Relaxed structures: I4/m Nb5Se4(110) on I-43m Li3NbO4(110)

4 cells of Nb5Se4(110) on 2 of Li3NbO4(110), with [1-11] along [1-1-1]; the film is strained by +4.7% and −2.2% in the plane and −0.8% along its normal. The learned potential PET-MAD placed the film on the substrate, for up to three pairs of terminations. DFT then relaxed up to 6 Å on each side of the interface, with the rest of the substrate held and the rest of the film rigid, and the same atoms of each slab alone.

The interface (72 Li, 64 Nb, 96 O and 32 Se atoms), relaxed in r2SCAN+rVV10:
264
Lattice="7.2394 0 0 2.4131 13.6508 0 0 0 44.8" pbc="T T F"
O 5.405 5.027 6.875
O 2.942 6.767 6.878
O 2.992 11.852 6.875
O 7.768 13.593 6.878
Li 4.503 3.428 7.087
Li 1.738 5.383 7.093
Li 2.09 10.254 7.087
Li 6.565 12.208 7.093
Nb 4.22 5.96 7.894
Nb 9.046 12.786 7.894
O 3.055 4.314 8.112
O 7.881 11.14 8.112
O 0.556 0.782 8.406
Li 4.36 0.784 8.354
O 5.417 2.509 8.383
Li 6.528 4.368 8.352
O 7.804 5.939 8.385
Li 1.947 7.61 8.354
O 5.383 7.607 8.406
O 3.004 9.335 8.383
Li 4.115 11.193 8.352
O 5.39 12.765 8.385
Li 1.964 2.77 8.546
Li 6.79 9.596 8.546
O 5.59 0.005 9.719
O 2.963 1.64 9.689
Nb 6.552 1.913 9.73
O 7.802 3.337 9.688
Li 4.121 3.368 9.734
Li 1.801 5.006 9.736
O 5.382 5.27 9.719
O 3.177 6.83 9.719
Nb 6.862 6.813 9.729
O 7.79 8.466 9.689
Nb 4.139 8.739 9.73
O 5.389 10.163 9.688
Li 8.948 10.193 9.734
Li 6.628 11.832 9.736
O 2.969 12.095 9.719
Nb 4.449 13.638 9.729
O 0.553 0.779 11.086
O 5.379 7.604 11.086
O 5.502 2.503 11.171
Li 1.899 2.685 11.178
O 3.07 4.341 11.159
O 7.767 6.02 11.173
O 3.089 9.328 11.171
Li 6.725 9.51 11.178
O 7.896 11.166 11.159
O 5.354 12.845 11.173
Li 4.178 0.93 11.36
Li 6.723 4.251 11.361
Nb 4.149 5.869 11.378
Li 1.764 7.756 11.36
Li 4.309 11.076 11.361
Nb 8.976 12.694 11.378
Li 4.315 3.306 12.586
Li 1.679 5.17 12.586
O 5.393 5.163 12.599
O 3.07 6.805 12.599
Li 1.901 10.132 12.586
O 2.979 11.988 12.599
Li 6.505 11.995 12.586
O 7.896 13.63 12.599
O 2.979 1.75 12.75
O 0.657 3.392 12.75
O 7.806 8.575 12.75
O 5.483 10.218 12.75
Li 6.505 1.757 12.762
Li 6.728 6.719 12.762
Li 4.092 8.583 12.762
Li 4.315 13.544 12.762
Li 4.315 0.83 14.016
Nb 1.733 2.45 13.963
Li 6.584 4.345 14.016
Li 1.901 7.656 14.016
Nb 6.559 9.276 13.963
Li 4.171 11.17 14.016
O 0.657 0.929 14.172
O 5.36 2.591 14.207
O 7.896 5.917 14.207
Li 4.315 6.102 14.2
O 5.483 7.754 14.172
O 2.947 9.417 14.207
O 5.483 12.742 14.207
Li 9.141 12.927 14.2
O 2.963 4.191 14.282
O 7.79 11.016 14.282
Li 6.584 1.549 15.63
O 2.963 1.856 15.63
O 0.762 3.413 15.63
Nb 4.455 3.413 15.63
O 5.36 5.055 15.63
Nb 1.733 5.338 15.63
O 2.979 6.738 15.63
Li 6.505 6.724 15.63
Li 4.171 8.374 15.63
O 7.79 8.682 15.63
Nb 2.042 10.238 15.63
O 5.589 10.238 15.63
O 2.947 11.881 15.63
Nb 6.559 12.163 15.63
Li 4.092 13.549 15.63
O 7.806 13.564 15.63
O 2.963 4.191 16.978
O 7.79 11.016 16.978
O 0.657 0.929 17.087
O 5.36 2.591 17.052
O 7.896 5.917 17.052
Li 4.315 6.102 17.059
O 5.483 7.754 17.087
O 2.947 9.417 17.052
O 5.483 12.742 17.052
Li 9.141 12.927 17.059
Li 4.315 0.83 17.244
Li 6.584 4.345 17.244
Li 1.901 7.656 17.244
Li 4.171 11.17 17.244
Nb 1.733 2.45 17.297
Nb 6.559 9.276 17.297
O 2.979 1.75 18.51
Li 6.505 1.757 18.497
O 0.657 3.392 18.51
Li 6.728 6.719 18.497
Li 4.092 8.583 18.497
O 7.806 8.575 18.51
O 5.483 10.218 18.51
Li 4.315 13.544 18.497
Li 4.315 3.306 18.673
Li 1.679 5.17 18.673
O 5.393 5.163 18.661
O 3.07 6.805 18.661
Li 1.901 10.132 18.673
O 2.979 11.988 18.661
Li 6.505 11.995 18.673
O 7.896 13.63 18.661
Li 4.182 0.927 19.926
Li 6.728 4.242 19.917
Nb 4.149 5.868 19.88
Li 1.759 7.752 19.906
Li 4.307 11.066 19.919
Nb 8.975 12.697 19.875
O 5.516 2.497 20.114
Li 1.908 2.689 20.116
O 3.075 4.342 20.111
O 7.752 6.026 20.092
O 3.089 9.321 20.086
Li 6.721 9.525 20.093
O 7.896 11.171 20.086
O 5.348 12.848 20.112
O 0.561 0.77 20.194
O 5.368 7.602 20.166
O 5.586 0 21.524
Li 1.792 5.031 21.541
Nb 6.848 6.836 21.536
Nb 4.135 8.726 21.537
Li 8.938 10.157 21.487
Li 6.6 11.809 21.543
O 2.954 1.642 21.621
Nb 6.561 1.909 21.564
O 7.816 3.329 21.601
Li 4.134 3.374 21.595
O 5.372 5.27 21.554
O 3.17 6.827 21.559
O 7.774 8.484 21.566
O 5.38 10.155 21.583
O 2.958 12.072 21.555
Nb 4.444 13.637 21.563
Li 1.96 2.781 22.838
O 5.376 7.612 22.84
Li 6.729 9.534 22.804
O 0.543 0.743 22.872
Li 4.316 0.844 22.904
O 5.434 2.521 22.908
Li 6.597 4.37 22.896
O 7.816 5.989 22.87
Li 1.921 7.645 22.928
O 2.986 9.322 22.864
O 5.356 12.742 22.911
Li 4.137 11.141 22.954
O 2.994 4.419 23.125
O 7.876 11.143 23.056
Nb 4.214 5.903 23.346
Nb 9.011 12.722 23.284
Li 1.966 10.178 24.101
Li 1.666 5.48 24.23
O 7.748 13.611 24.219
O 5.456 5.033 24.305
Li 6.502 12.21 24.304
O 3.023 6.828 24.515
O 2.942 11.765 24.452
Li 5.002 3.227 24.629
Se 7.183 2.722 26.271
Se 8.307 9.529 26.297
Se 7.491 6.222 26.455
Nb 2.641 7.232 26.669
Nb 3.165 11.217 26.698
Se 8.686 13.167 26.691
Nb 1.439 0.508 26.87
Nb 2.045 4.222 26.891
Se 5.559 12.144 26.941
Se 3.613 2.043 26.964
Se 4.716 8.872 27.065
Se 4.375 5.319 27.161
Nb 5.825 1.471 28.344
Nb 6.533 4.521 28.302
Nb 7.035 8.296 28.28
Nb 7.702 11.36 28.324
Nb 1.669 5.976 28.845
Nb 2.365 9.332 28.76
Nb 1.109 2.502 28.852
Nb 2.874 12.772 28.905
Nb 3.008 0.34 29.141
Nb 3.638 3.734 29.184
Nb 4.212 7.182 29.171
Nb 4.87 10.584 29.163
Se 6.57 6.458 30.223
Se 7.755 13.273 30.27
Se 5.949 3.048 30.426
Se 7.151 9.847 30.392
Nb 0.346 0.91 31.012
Nb 0.949 4.323 31.012
Nb 1.552 7.736 31.012
Nb 2.155 11.148 31.012
Se 2.675 2.177 31.144
Se 3.279 5.59 31.144
Se 3.882 9.002 31.144
Se 4.485 12.415 31.144
Se 6.515 1.153 33.374
Se 7.118 4.566 33.374
Se 7.721 7.979 33.374
Se 8.325 11.391 33.374
Nb 1.605 2.421 33.513
Nb 2.209 5.834 33.513
Nb 2.812 9.246 33.513
Nb 3.415 12.659 33.513
Se 3.223 0.325 34.138
Se 3.826 3.738 34.138
Se 4.43 7.15 34.138
Se 5.033 10.563 34.138
Nb 6.139 3.004 35.322
Nb 6.742 6.417 35.322
Nb 7.346 9.83 35.322
Nb 7.949 13.242 35.322
Nb 0.878 0.804 35.666
Nb 1.481 4.217 35.666
Nb 2.085 7.63 35.666
Nb 2.688 11.043 35.666
Nb 3.389 2.031 36.169
Nb 3.992 5.443 36.169
Nb 4.596 8.856 36.169
Nb 5.199 12.269 36.169
Se 5.567 1.33 37.41
Se 6.17 4.743 37.41
Se 6.773 8.156 37.41
Se 7.376 11.569 37.41
Nb 0.562 2.643 37.627
Nb 1.166 6.056 37.627
Nb 1.769 9.469 37.627
Nb 2.372 12.882 37.627
Se 2.223 0.543 38.07
Se 2.826 3.956 38.07
Se 3.429 7.368 38.07
Se 4.032 10.781 38.07

The strained slab of I4/m Nb5Se4(110) alone (40 Nb and 32 Se atoms), relaxed in r2SCAN+rVV10:
72
Lattice="7.2394 0 0 2.4131 13.6508 0 0 0 25.6" pbc="T T F"
Se 6.975 2.864 6.933
Se 7.785 6.19 6.908
Se 8.181 9.689 6.933
Se 8.991 13.015 6.908
Nb 1.475 0.893 7.42
Nb 2.061 3.941 7.402
Nb 2.682 7.718 7.42
Nb 3.267 10.766 7.402
Se 3.817 1.977 7.465
Se 5.023 8.802 7.465
Se 4.214 5.459 7.679
Se 5.42 12.285 7.679
Nb 6.506 4.814 8.836
Nb 7.712 11.64 8.836
Nb 5.94 1.239 8.856
Nb 7.147 8.065 8.856
Nb 1.074 2.591 9.42
Nb 1.775 5.952 9.377
Nb 2.281 9.417 9.42
Nb 2.982 12.777 9.377
Nb 3.092 0.482 9.68
Nb 3.657 3.676 9.676
Nb 4.298 7.308 9.68
Nb 4.863 10.501 9.675
Se 5.99 3.068 10.845
Se 7.197 9.893 10.846
Se 6.616 6.465 10.893
Se 7.822 13.291 10.893
Nb 0.388 0.947 11.559
Nb 0.992 4.359 11.559
Nb 1.595 7.772 11.559
Nb 2.198 11.185 11.559
Se 2.718 2.213 11.692
Se 3.322 5.626 11.692
Se 3.925 9.039 11.692
Se 4.528 12.452 11.692
Se 6.558 1.19 13.922
Se 7.161 4.602 13.922
Se 7.764 8.015 13.922
Se 8.367 11.428 13.922
Nb 1.648 2.457 14.06
Nb 2.252 5.87 14.06
Nb 2.855 9.283 14.06
Nb 3.458 12.695 14.06
Se 3.266 0.361 14.685
Se 3.869 3.774 14.685
Se 4.473 7.187 14.685
Se 5.076 10.599 14.685
Nb 6.182 3.041 15.87
Nb 6.785 6.453 15.87
Nb 7.388 9.866 15.87
Nb 7.992 13.279 15.87
Nb 0.921 0.841 16.213
Nb 1.524 4.254 16.213
Nb 2.127 7.666 16.213
Nb 2.731 11.079 16.213
Nb 3.432 2.067 16.716
Nb 4.035 5.48 16.716
Nb 4.638 8.893 16.716
Nb 5.242 12.305 16.716
Se 5.609 1.367 17.957
Se 6.213 4.78 17.957
Se 6.816 8.192 17.957
Se 7.419 11.605 17.957
Nb 0.605 2.68 18.174
Nb 1.209 6.093 18.174
Nb 1.812 9.505 18.174
Nb 2.415 12.918 18.174
Se 2.265 0.58 18.618
Se 2.869 3.992 18.618
Se 3.472 7.405 18.618
Se 4.075 10.818 18.618

The interface (72 Li, 64 Nb, 96 O and 32 Se atoms), relaxed in r2SCAN+rVV10:
264
Lattice="7.2394 0 0 2.4131 13.6508 0 0 0 44.8" pbc="T T F"
O 5.431 4.888 6.912
O 3.216 6.815 6.865
O 3.018 11.713 6.912
O 8.043 13.641 6.865
Li 6.671 1.458 7.012
Li 4.258 8.284 7.012
Li 4.472 3.32 7.126
Li 2.059 10.146 7.126
Nb 4.211 5.742 7.959
Nb 9.037 12.568 7.959
O 3.159 4.171 8.249
O 7.985 10.997 8.249
Li 4.392 0.556 8.26
O 5.565 2.392 8.262
Li 6.696 4.406 8.286
Li 1.978 7.381 8.26
O 3.152 9.217 8.262
Li 4.283 11.232 8.286
O 0.609 0.812 8.365
O 7.867 5.96 8.419
O 5.435 7.637 8.365
O 5.453 12.785 8.419
Li 1.978 2.725 8.587
Li 6.804 9.55 8.587
O 2.998 1.633 9.734
O 7.814 3.329 9.71
Li 1.823 4.974 9.689
O 5.427 5.27 9.732
O 3.213 6.784 9.716
Nb 6.899 6.806 9.71
O 7.824 8.459 9.734
O 5.401 10.154 9.71
Li 6.649 11.799 9.689
O 3.014 12.095 9.732
Nb 4.486 13.632 9.71
O 8.039 13.609 9.716
Nb 6.59 1.885 9.773
Li 4.117 3.282 9.795
Nb 4.177 8.711 9.773
Li 8.943 10.108 9.795
O 0.531 0.796 11.091
O 5.476 2.506 11.141
O 5.357 7.622 11.091
O 3.063 9.332 11.141
Li 1.913 2.681 11.197
O 3.077 4.331 11.189
O 7.766 6.028 11.195
Li 6.739 9.507 11.197
O 7.904 11.157 11.189
O 5.353 12.853 11.195
Li 6.739 4.287 11.35
Li 4.326 11.112 11.35
Li 4.148 0.908 11.365
Nb 4.143 5.862 11.389
Li 1.735 7.734 11.365
Nb 8.97 12.687 11.389
Li 4.315 3.306 12.595
Li 1.679 5.17 12.595
O 5.393 5.163 12.608
O 3.07 6.805 12.608
Li 1.901 10.132 12.595
O 2.979 11.988 12.608
Li 6.505 11.995 12.595
O 7.896 13.63 12.608
O 2.979 1.75 12.759
Li 6.505 1.757 12.771
O 0.657 3.392 12.759
Li 6.728 6.719 12.771
Li 4.092 8.583 12.771
O 7.806 8.575 12.759
O 5.483 10.218 12.759
Li 4.315 13.544 12.771
Li 4.315 0.83 14.025
Nb 1.733 2.45 13.972
Li 6.584 4.345 14.025
Li 1.901 7.656 14.025
Nb 6.559 9.276 13.972
Li 4.171 11.17 14.025
O 0.657 0.929 14.181
O 5.36 2.591 14.216
O 7.896 5.917 14.216
Li 4.315 6.102 14.21
O 5.483 7.754 14.181
O 2.947 9.417 14.216
O 5.483 12.742 14.216
Li 9.141 12.927 14.21
O 2.963 4.191 14.291
O 7.79 11.016 14.291
Li 6.584 1.549 15.639
O 2.963 1.856 15.639
O 0.762 3.413 15.639
Nb 4.455 3.413 15.639
O 5.36 5.055 15.639
Nb 1.733 5.338 15.639
O 2.979 6.738 15.639
Li 6.505 6.724 15.639
Li 4.171 8.374 15.639
O 7.79 8.682 15.639
Nb 2.042 10.238 15.639
O 5.589 10.238 15.639
O 2.947 11.881 15.639
Nb 6.559 12.163 15.639
Li 4.092 13.549 15.639
O 7.806 13.564 15.639
O 2.963 4.191 16.987
O 7.79 11.016 16.987
O 0.657 0.929 17.096
O 5.36 2.591 17.061
O 7.896 5.917 17.061
Li 4.315 6.102 17.068
O 5.483 7.754 17.096
O 2.947 9.417 17.061
O 5.483 12.742 17.061
Li 9.141 12.927 17.068
Li 4.315 0.83 17.253
Nb 1.733 2.45 17.306
Li 6.584 4.345 17.253
Li 1.901 7.656 17.253
Nb 6.559 9.276 17.306
Li 4.171 11.17 17.253
O 2.979 1.75 18.519
Li 6.505 1.757 18.506
O 0.657 3.392 18.519
Li 6.728 6.719 18.506
Li 4.092 8.583 18.506
O 7.806 8.575 18.519
O 5.483 10.218 18.519
Li 4.315 13.544 18.506
Li 4.315 3.306 18.683
Li 1.679 5.17 18.683
O 5.393 5.163 18.67
O 3.07 6.805 18.67
Li 1.901 10.132 18.683
O 2.979 11.988 18.67
Li 6.505 11.995 18.683
O 7.896 13.63 18.67
Li 4.144 0.91 19.931
Nb 4.143 5.854 19.877
Li 1.737 7.736 19.912
Li 4.328 11.127 19.933
Nb 8.973 12.693 19.893
Li 6.723 4.261 19.952
Li 1.901 2.669 20.115
O 3.072 4.327 20.091
O 7.757 6.032 20.084
O 3.061 9.34 20.105
Li 6.758 9.525 20.098
O 7.912 11.162 20.101
O 5.355 12.862 20.108
O 0.535 0.781 20.215
O 5.489 2.483 20.169
O 5.345 7.638 20.159
Li 4.117 3.262 21.509
O 5.405 5.285 21.498
Nb 4.185 8.739 21.468
Li 8.963 10.107 21.521
O 2.979 1.633 21.593
Nb 6.585 1.861 21.563
O 7.817 3.305 21.612
Li 1.789 4.968 21.569
O 3.187 6.798 21.551
Nb 6.887 6.815 21.567
O 7.804 8.471 21.56
O 5.412 10.164 21.573
Li 6.652 11.818 21.608
O 3.02 12.073 21.576
Nb 4.481 13.623 21.603
O 8.041 13.58 21.591
Li 1.969 2.698 22.824
O 7.875 5.981 22.847
Li 6.781 9.539 22.79
O 5.396 7.639 22.854
O 5.437 12.767 22.897
O 0.593 0.773 22.953
O 5.533 2.386 23.028
O 3.131 4.236 23.025
Li 6.793 4.386 23.006
Li 1.923 7.488 23.003
O 3.113 9.248 22.956
O 8.006 11.001 23.041
Li 4.344 0.603 23.096
Li 4.322 11.184 23.076
Nb 4.166 5.805 23.225
Nb 9.049 12.554 23.323
Li 4.495 3.387 24.184
O 5.476 4.996 24.157
Li 4.262 8.375 24.178
Li 2.005 10.075 24.26
O 8.021 13.586 24.369
Li 6.551 1.518 24.476
O 3.187 6.878 24.464
O 3.011 11.684 24.523
Se 3.876 2.134 26.268
Se 5.153 9.002 26.292
Se 5.952 12.307 26.415
Se 4.758 5.388 26.671
Nb 3.022 7.33 26.685
Nb 3.584 11.284 26.674
Nb 1.773 0.627 26.823
Se 7.42 2.827 26.843
Nb 2.348 4.363 26.855
Se 8.709 9.658 27.012
Se 7.896 6.385 27.056
Se 9.108 13.195 27.183
Nb 4.527 0.334 28.283
Nb 5.219 3.415 28.316
Nb 5.744 7.184 28.299
Nb 6.39 10.272 28.26
Nb 3.839 9.202 28.74
Nb 2.697 2.368 28.823
Nb 4.534 12.575 28.828
Nb 3.325 5.761 28.885
Nb 7.4 1.208 29.143
Nb 8.023 4.486 29.119
Nb 8.575 8 29.178
Nb 9.226 11.314 29.167
Se 5.689 5.265 30.243
Se 6.876 12.079 30.216
Se 5.085 1.837 30.396
Se 6.285 8.695 30.369
Nb 2.846 0.56 30.995
Nb 3.45 3.973 30.995
Nb 4.053 7.386 30.995
Nb 4.656 10.799 30.995
Se 1.12 2.706 31.128
Se 1.723 6.119 31.128
Se 2.326 9.532 31.128
Se 2.93 12.944 31.128
Se 3.917 0.317 33.358
Se 4.52 3.73 33.358
Se 5.123 7.143 33.358
Se 5.727 10.556 33.358
Nb 2.19 2.462 33.496
Nb 2.793 5.875 33.496
Nb 3.397 9.288 33.496
Nb 4 12.7 33.496
Se 7.208 1.146 34.121
Se 7.812 4.559 34.121
Se 8.415 7.971 34.121
Se 9.018 11.384 34.121
Nb 4.896 1.879 35.305
Nb 5.499 5.292 35.305
Nb 6.102 8.704 35.305
Nb 6.706 12.117 35.305
Nb 2.314 0.666 35.649
Nb 2.917 4.079 35.649
Nb 3.521 7.492 35.649
Nb 4.124 10.904 35.649
Nb 7.646 2.853 36.152
Nb 8.249 6.265 36.152
Nb 8.852 9.678 36.152
Nb 9.456 13.091 36.152
Se 4.865 0.14 37.393
Se 5.468 3.553 37.393
Se 6.071 6.966 37.393
Se 6.675 10.378 37.393
Nb 3.233 2.24 37.61
Nb 3.836 5.652 37.61
Nb 4.439 9.065 37.61
Nb 5.043 12.478 37.61
Se 0.969 0.927 38.053
Se 1.573 4.34 38.053
Se 2.176 7.753 38.053
Se 2.779 11.166 38.053
